Relaxed structures: amorphous Si50Hf19Zr18Ta13 oxide

A learned potential made each cell by melting and quenching, and DFT then relaxed it at 0 K.

A cell of the glass, with its volume free (Hf6O66Si16Ta4Zr6), relaxed in r2SCAN+rVV10:
98
Lattice="11.0791 0 0 0 11.0791 0 0 0 11.0791" pbc="T T T"
O 10.92 1.862 0.078
Si 6.741 0.22 0.246
Zr 1.446 3.013 0.473
O 7.064 8.103 0.537
O 5.316 6.134 0.591
O 10.331 6.284 0.638
O 5.45 1.06 0.712
Hf 2.077 9.924 0.738
Si 9.303 5.041 0.776
O 1.051 8.252 0.805
Hf 3.316 5.773 1.006
O 7.834 5.55 1.264
O 9.544 8.657 1.43
O 7.566 10.484 1.4
Si 10.795 7.606 1.454
Si 7.953 8.903 1.62
O 1.827 4.616 1.775
Ta 6.18 4.609 1.774
O 0.826 10.91 1.869
O 9.784 4.07 2.044
O 4.335 4.183 2.196
O 3.439 9.729 2.213
O 3.571 7.149 2.351
O 1.475 2.265 2.56
O 7.296 3.431 2.773
O 0.108 7.15 2.967
Si 0.788 0.856 3.076
O 7.604 8.362 3.139
Si 3.535 8.49 3.231
Si 8.752 3.979 3.315
O 6.114 5.893 3.251
Zr 2.515 3.81 3.646
O 10.369 0.965 3.668
O 8.588 5.474 3.962
Si 1.215 7.049 4.142
O 2.048 5.672 4.24
O 2.196 8.343 4.16
O 1.682 0.31 4.323
Ta 7.345 6.862 4.281
O 4.795 8.574 4.325
O 9.205 3.069 4.552
O 3.661 2.178 4.709
Si 9.618 1.56 4.965
O 1.296 3.212 5.099
Si 2.919 0.808 5.171
O 8.297 0.642 5.25
O 3.978 10.713 5.371
O 0.348 7.188 5.532
Si 4.88 9.451 5.681
O 4.657 4.338 5.797
O 6.047 6.775 5.767
O 8.561 7.229 5.84
O 6.4 10.037 6.038
Si 7.087 0.457 6.259
O 5.994 1.594 6.267
O 10.454 1.597 6.333
O 2.554 1.203 6.749
Zr 4.377 2.586 6.9
Zr 0.913 2.719 6.923
Ta 5.4 5.481 7.02
Ta 0.112 6.498 7.223
O 4.624 8.84 7.193
O 0.432 4.71 7.37
Si 8.203 6.876 7.372
O 7.423 5.422 7.47
O 2.753 3.551 7.805
O 2.271 9.603 7.838
O 7.506 0.184 7.87
O 3.941 6.266 7.875
O 7.58 8.18 8.072
O 5.515 3.861 8.24
O 9.613 6.695 8.182
O 8.23 2.671 8.322
O 1.48 7.016 8.327
Zr 6.247 9.474 8.409
O 0.938 1.558 8.747
Hf 2.518 0.152 8.847
O 4.35 1.299 8.756
Hf 3.262 8.134 8.806
Si 8.296 1.216 8.956
Zr 2.288 5.037 9.095
O 9.688 0.444 9.175
Hf 7.402 4.203 9.422
O 5.275 7.965 9.607
O 7.065 6.131 9.788
Si 11.05 0.878 9.91
O 0.85 4.317 10.137
O 3.317 9.754 10.132
O 6.348 10.267 10.153
O 0.914 10.659 10.177
O 2.899 6.673 10.342
O 7.616 1.303 10.433
Hf 4.549 2.298 10.513
O 9.074 4.251 10.479
O 3.364 4.02 10.649
Si 6.195 7.113 10.688
O 2.76 1.467 10.987
O 6.154 3.657 11.011

A cell of the glass, with its volume free (Hf6O66Si16Ta4Zr6), relaxed in r2SCAN+rVV10:
98
Lattice="10.975 0 0 0 10.975 0 0 0 10.975" pbc="T T T"
Hf 8.628 5.261 0.242
O 7.453 8.943 0.23
Hf 9.914 1.702 0.33
Si 2.046 6.603 0.359
O 7.177 3.838 0.584
Si 6.622 7.714 0.93
O 2.895 5.454 1.124
O 7.632 6.568 1.377
O 1.218 7.493 1.388
O 2.749 10.101 1.417
O 9.671 8.637 1.723
O 9.886 5.551 1.855
Si 6.315 3.822 1.979
O 5.319 5.099 1.983
O 9.48 0.716 2.14
O 10.426 2.915 2.176
O 5.731 8.203 2.185
O 5.454 2.483 2.301
Si 3.806 5.444 2.482
Si 10.645 4.411 2.796
Zr 10.965 7.216 2.887
Si 2.938 10.734 2.921
O 4.487 0.232 3.062
O 7.499 3.856 3.123
O 0.942 5.292 3.141
O 3.581 6.911 3.145
Hf 9.003 10.055 3.225
O 1.726 0.759 3.305
O 7.264 0.888 3.278
Si 5.69 1.284 3.399
Hf 9 2.16 3.637
O 3.637 4.396 3.728
Si 6.23 8.098 3.73
O 7.47 9.083 3.827
O 10.662 9.149 4.006
O 2.614 9.543 3.994
O 9.724 4.143 4.131
O 6.66 6.642 4.318
O 9.539 6.748 4.447
Zr 8.094 5.303 4.672
Ta 3.035 7.847 4.742
O 5.053 8.543 4.748
O 9.401 0.306 4.811
O 1.235 7.274 4.77
Zr 0.755 0.318 5.034
O 5.46 1.713 4.977
O 10.592 2.135 5.33
Si 4.166 4.591 5.252
O 7.91 2.653 5.462
O 5.787 4.218 5.477
O 4.063 6.164 5.667
Hf 10.503 7.993 5.814
Si 6.314 2.705 5.938
O 2.092 1.232 6.122
O 3.323 3.62 6.19
O 8.814 8.818 6.313
O 0.608 9.681 6.399
O 3.344 8.45 6.539
Ta 9.306 1.546 6.671
O 8.39 5.411 6.661
Zr 5.153 7.721 6.766
Si 2.473 2.515 7.029
O 7.953 0.236 7.109
O 6.344 2.56 7.524
O 6.521 8.949 7.532
Si 7.99 9.607 7.453
O 10.545 0.667 7.714
O 1.182 3.242 7.675
O 0.019 7.592 7.791
O 9.12 3.086 7.867
Si 8.944 4.713 7.985
O 3.463 2.004 8.222
Zr 0.165 9.816 8.404
O 10.387 5.292 8.502
O 4.596 6.942 8.488
O 8.95 9.409 8.785
O 7.847 4.816 9.206
Si 10.795 6.827 9.269
O 1.915 10.245 9.263
Zr 7.017 2.881 9.441
Hf 0.737 3.678 9.546
Si 3.692 2.51 9.746
Si 4.515 7.702 9.878
O 4.665 9.355 9.88
O 0.142 8.369 10.013
O 5.177 2.999 10.053
O 2.616 3.624 10.144
O 9.335 6.896 10.141
O 0.566 1.85 10.235
O 1.032 5.959 10.153
O 8.199 1.594 10.277
O 3.022 7.654 10.547
O 3.619 1.1 10.63
Ta 3.179 10.304 10.573
O 9.945 3.783 10.724
O 10.118 10.632 10.713
O 5.625 7.063 10.819
Ta 9.354 8.962 10.829

A cell of the glass, with its volume free (Hf6O66Si16Ta4Zr6), relaxed in r2SCAN+rVV10:
98
Lattice="10.8929 0 0 0 10.8929 0 0 0 10.8929" pbc="T T T"
O 9.325 4.439 0.083
O 6.162 1.018 0.255
Si 0.023 4.482 0.261
Zr 6.237 7.475 0.29
O 3.592 1.375 0.367
O 9.925 10.402 0.417
O 8.152 7.19 0.518
O 4.275 4.742 0.622
O 10.883 8.152 0.632
O 7.091 9.501 0.574
O 6.817 3.793 0.653
O 1.75 10.197 0.732
O 2.277 7.051 1.217
Si 0.275 9.741 1.179
Si 6.758 10.885 1.377
Si 5.474 4.099 1.507
Si 3.446 1.965 1.936
O 0.303 4.495 1.855
O 5.076 7.417 1.94
O 4.851 2.733 2.14
O 2.126 2.817 2.148
O 7.938 0.612 2.26
O 5.515 10.457 2.319
Ta 3.428 7.386 2.677
Si 0.708 3.241 2.827
O 5.997 4.978 2.755
O 0.237 9.593 2.773
O 10.512 2.073 2.861
O 3.361 0.831 3.08
O 3.379 9.186 3.102
Si 4.323 10.479 3.373
Hf 8.852 1.429 3.826
O 8.08 3.302 3.77
O 3.96 6.308 4.159
O 0.952 3.777 4.346
O 7.746 6.376 4.323
O 1.789 7.483 4.329
Ta 6.938 4.585 4.376
Hf 0.544 9.182 4.617
O 7.132 8.924 4.718
O 10.322 0.085 4.918
O 4.912 10.432 4.87
O 7.384 0.622 5.042
O 5.559 3.589 5.17
Si 8.063 7.695 5.185
Si 2.87 6.697 5.325
O 9.69 8.163 5.28
Si 6.468 10.26 5.407
O 2.001 10.121 5.515
Si 0.86 4.584 5.731
O 9.619 2.328 5.801
O 2.249 5.348 5.917
O 10.352 5.421 5.89
Si 10.475 1.002 6.258
O 7.55 4.538 6.407
O 3.56 7.532 6.499
O 1.105 1.39 6.749
O 4.186 1.692 6.767
O 7.852 7.309 6.754
Hf 2.851 0.263 6.953
O 6.198 9.95 6.975
Hf 5.643 2.992 7.072
O 0.659 3.808 7.166
Zr 9.337 3.987 7.206
O 1.148 7.648 7.221
Zr 10.063 7.291 7.27
O 9.769 0.179 7.473
O 7.281 1.842 7.631
O 5.327 4.902 7.701
Si 2.641 7.77 7.916
O 3.163 9.387 8.051
Hf 7.094 5.938 8.217
O 9.246 5.765 8.271
O 10.051 2.495 8.49
Ta 8.595 1.149 8.7
Ta 1.238 2.565 8.657
O 2.745 3.584 8.662
O 3.237 6.523 8.804
O 9.87 8.433 8.803
O 2.051 0.79 8.921
Hf 6.069 9.665 8.881
O 7.683 4.085 8.98
O 7.024 7.939 9.141
O 4.656 0.313 9.188
O 7.892 10.399 9.289
O 5.14 2.864 9.402
Zr 4.162 4.898 9.45
O 1.844 8.252 9.73
O 5.931 5.922 9.927
Zr 2.987 10.038 10.084
Si 4.923 1.527 10.254
O 4.701 8.89 10.315
O 8.404 2.029 10.385
O 0.739 3.222 10.391
O 0.646 5.833 10.445
Si 8.029 3.605 10.51
Zr 8.928 8.788 10.478
Si 1.22 7.274 10.884

A cell of the glass, with its volume free (Hf6O66Si16Ta4Zr6), relaxed in r2SCAN+rVV10:
98
Lattice="11.1295 0 0 0 11.1295 0 0 0 11.1295" pbc="T T T"
O 4.873 1.646 0.133
Zr 4.591 3.725 0.089
O 0.253 4.201 0.09
O 10.013 7.343 0.119
O 0.815 9.276 0.202
O 5.111 8.167 0.697
O 6.572 10.356 0.667
O 2.524 2.894 0.82
Si 8.658 7.566 0.969
O 7.467 1.679 1.1
Hf 1.714 5.111 1.165
O 8.95 3.874 1.292
Hf 3.44 1.057 1.605
Si 6.63 0.446 1.714
Hf 9.387 1.295 1.662
Si 0.865 9.935 1.704
O 4.802 4.593 1.84
O 8.162 6.252 1.768
O 2.277 10.684 1.827
O 10.733 10.944 1.759
O 2.87 6.894 1.886
O 8.838 8.732 2.056
O 0.158 5.919 2.236
O 5.216 0.63 2.447
Si 8.364 4.825 2.492
O 1.055 8.681 2.73
O 7.936 11.113 2.705
O 6.994 4.235 3.102
O 1.968 4.427 3.087
O 10.125 2.18 3.188
Si 2.304 7.716 3.183
Si 5.483 4.822 3.303
Si 8.27 9.593 3.309
O 2.841 1.712 3.434
O 9.448 4.799 3.673
O 5.56 6.293 3.927
O 6.871 9.043 3.874
Ta 0.113 5.346 4.006
O 3.418 8.276 4.235
O 4.519 3.908 4.275
O 1.692 6.618 4.274
O 9.444 9.802 4.335
Ta 2.755 3.244 4.383
Si 10.622 2.183 4.735
O 0.578 3.478 4.799
O 0.07 0.773 5.194
Zr 6.116 7.763 5.176
O 10.457 6.533 5.266
O 1.15 8.822 5.488
O 9.401 2.703 5.653
O 7.808 6.957 5.743
Hf 10.778 9.945 5.775
Ta 2.526 7.578 5.971
O 2.795 2.962 6.25
Si 9.328 7.044 6.351
O 4.443 7.486 6.475
O 7.868 0.926 6.822
O 2.128 5.871 6.773
O 9.611 8.575 6.767
O 6.118 9.327 6.913
Si 8.768 2.251 7.057
O 9.511 5.924 7.554
O 2.537 8.688 7.556
O 0.184 10.646 7.637
O 8.065 3.576 7.672
Zr 2.777 4.21 7.752
O 4.669 4.878 7.785
Zr 7.222 10.616 8.046
O 9.95 1.796 8.105
Hf 4.509 8.754 8.149
O 3.659 10.79 8.317
Si 8.468 4.994 8.358
O 7.132 5.923 8.381
Si 10.306 0.313 8.657
O 6.115 0.923 8.872
O 1.321 3.29 8.866
Si 5.629 5.581 8.855
O 8.976 10.62 9.03
O 3.855 2.807 9.14
O 0.386 8.383 9.137
Zr 1.68 9.955 9.164
O 4.825 6.967 9.281
Ta 4.349 1.062 9.445
O 5.968 9.436 9.517
O 0.301 0.418 9.838
O 9.099 4.586 9.826
O 3.197 8.849 9.977
O 5.905 4.673 10.173
Zr 1.141 2.245 10.436
O 2.66 0.629 10.533
Si 0.277 7.86 10.643
O 3.244 5.186 10.799
O 10.101 2.191 11.018
Si 9.798 3.828 11.049
O 1.42 6.767 10.958
Hf 3.574 7.243 11.024
O 7.57 8.006 10.996
Si 6.272 8.966 11.058

A cell of the glass, with its volume free (Hf7O66Si16Ta4Zr5), relaxed in r2SCAN+rVV10:
98
Lattice="11.1127 0 0 0 11.1127 0 0 0 11.1127" pbc="T T T"
O 5.559 10.837 0.024
Si 1.468 6.456 0.083
O 10.227 1.954 0.366
Si 8.51 5.096 0.392
O 0.343 10.193 0.422
Si 4.474 0.831 0.452
Si 8.644 2.297 0.522
O 6.644 8.582 0.656
O 0.082 6.942 0.84
Si 5.167 7.895 0.907
Ta 7.628 10.366 0.936
O 3.023 0.325 0.965
O 1.446 2.894 1.084
O 5.128 6.283 1.141
Si 3.938 5.156 1.232
Zr 1.128 0.931 1.262
O 8.577 3.741 1.302
O 2.536 6.027 1.259
O 7.892 1.166 1.369
O 5.149 1.89 1.443
O 8.443 6.375 1.371
O 9.229 9.634 1.559
Ta 10.878 8.559 1.744
O 4.498 8.577 2.258
O 4.039 4.204 2.524
O 1.367 8.774 2.611
O 6.499 10.701 2.563
Si 8.454 6.924 2.93
O 0.484 0.66 3.047
O 9.891 7.686 3.11
Zr 6.147 1.68 3.161
O 7.213 7.893 3.312
O 6.533 3.807 3.373
Hf 2.915 7.953 3.73
Hf 5.882 9.302 3.733
O 8.468 5.648 3.915
O 3.967 6.348 3.857
O 7.928 1.423 4.029
O 4.749 0.315 4.156
Ta 4.608 4.638 4.348
Si 7.425 4.58 4.513
O 2.447 1.727 4.821
O 4.922 2.623 4.819
O 4.216 8.94 4.896
Hf 0.702 0.853 5.004
Si 3.959 1.346 5.149
O 6.164 5.312 5.27
O 1.736 7.587 5.265
O 0.934 10.075 5.309
Si 8.596 1.995 5.365
O 10.182 1.819 5.497
O 8.263 3.587 5.472
O 6.582 9.961 5.555
O 3.307 4.534 5.704
Si 1.303 8.809 6.248
O 7.903 1.122 6.562
O 3.969 0.721 6.691
Si 7.534 10.679 6.714
Hf 4.726 9.766 6.756
O 8.846 9.763 6.883
O 2.679 9.26 7.066
O 0.45 4.737 7.216
O 1.105 1.104 7.349
O 0.131 8.501 7.283
Hf 2.363 4.916 7.387
O 9.361 6.598 7.62
O 6.406 10.609 7.874
O 5.056 8.297 7.985
O 8.039 4.059 8.133
O 2.848 6.605 8.123
Ta 9.399 8.383 8.109
Zr 9.856 4.812 8.24
Zr 2.861 0.688 8.563
Si 0.131 1.387 8.626
O 3.066 3.372 8.562
O 10.523 2.809 8.793
O 7.716 8.277 8.916
O 4.142 10.355 8.871
Hf 3.112 8.374 8.997
O 10.453 0.063 9.115
O 5.637 3.501 9.059
O 1.7 10.115 9.29
Si 7.179 3.757 9.446
Zr 6.145 9.404 9.569
Si 4.199 3.307 9.732
O 1.293 1.606 9.845
O 10.376 8.681 9.754
Si 0.191 9.996 9.911
O 4.062 1.693 10.133
O 7.834 2.485 10.233
O 1.242 5.175 10.225
O 7.886 10.469 10.253
O 9.796 4.865 10.443
O 7.229 5.027 10.502
O 1.913 7.778 10.453
O 4.533 8.243 10.554
Hf 0.397 3.409 10.672
O 3.965 4.279 10.972

A cell of the glass, with its volume free (Hf6O66Si16Ta4Zr6), relaxed in r2SCAN+rVV10:
98
Lattice="10.9473 0 0 0 10.9473 0 0 0 10.9473" pbc="T T T"
O 8.765 3.405 0.009
O 9.154 0.245 0.163
O 6.652 8.284 0.201
O 9.501 8.316 0.284
O 5.015 1.125 0.473
Si 4.914 2.761 0.453
O 1.007 3.296 0.58
O 0.102 6.164 0.75
O 7.963 5.975 0.755
O 2.76 5.767 1.183
Si 8.788 2.863 1.525
Ta 7.998 7.714 1.454
Hf 1.348 1.515 1.746
O 7.801 1.625 1.949
O 10.213 2.157 1.942
Hf 1.024 4.843 1.858
O 5.138 3.133 2.014
O 3.495 9.196 1.99
O 0.281 10.758 1.984
Ta 9.402 0.183 2.112
O 8.485 4.133 2.444
O 8.167 9.727 2.359
Zr 3.057 7.326 2.456
O 2.921 0.724 2.828
O 9.433 7.343 2.808
O 6.701 7.688 2.866
O 1.874 3.223 2.969
O 5.516 10.737 2.979
O 1.223 6.984 3.067
Si 3.896 10.366 3.07
Zr 5.991 1.87 3.294
O 10.607 5.119 3.559
Si 10.636 6.773 3.67
O 9.525 0.599 4.041
O 4.029 6.602 3.958
Hf 7 9.259 4.05
Ta 8.771 4.055 4.336
O 4.52 2.01 4.507
O 7.334 2.881 4.452
O 3.7 9.672 4.539
Hf 2.627 2.415 4.612
O 1.04 1.251 4.942
O 8.673 9.125 5.022
O 10.016 2.94 5.144
Si 10.393 1.34 5.209
O 10.646 7.367 5.164
O 5.84 8.036 5.332
O 8.172 5.42 5.44
Si 4.738 6.854 5.378
O 6.228 10.572 5.498
O 2.933 3.968 5.818
O 5.189 5.431 5.999
Si 9.743 8.441 5.996
Ta 4.761 9.781 6.235
O 3.692 7.644 6.415
O 3.879 0.472 6.673
O 10.021 0.921 6.725
Si 4.24 4.298 6.731
O 10.78 9.434 6.751
O 5.032 2.902 7.008
O 8.898 7.713 7.153
O 10.362 5.146 7.383
Zr 8.476 5.863 7.371
O 1.539 6.728 7.534
Si 4.185 1.697 7.69
Si 10.41 10.665 7.745
Si 2.768 7.717 7.776
O 5.445 9.104 7.867
O 2.46 9.276 7.984
O 2.726 2.19 8.188
O 3.963 4.883 8.202
Si 0.502 5.793 8.362
O 9.098 10.249 8.631
O 8.167 4.227 8.72
O 6.947 6.528 8.743
O 0.661 0.112 8.779
O 5.066 1.118 8.88
O 10.472 2.738 9.033
O 8.07 1.624 9.126
O 3.551 7.298 9.164
O 1.445 4.786 9.273
O 10.548 6.788 9.301
Si 8.933 2.944 9.375
Zr 5.61 7.949 9.53
Zr 1.402 2.569 9.609
Si 8.286 0.137 9.752
Hf 2.072 10.002 9.82
Zr 3.442 5.292 10.049
O 6.777 10.525 10.015
Si 5.262 0.155 10.142
O 4.178 9.885 10.167
Hf 6.999 5.114 10.267
O 6.085 3.404 10.518
O 5.216 6.054 10.619
O 3.527 3.331 10.727
O 1.157 8.474 10.655
Si 10.784 7.473 10.771
O 1.944 0.905 10.862
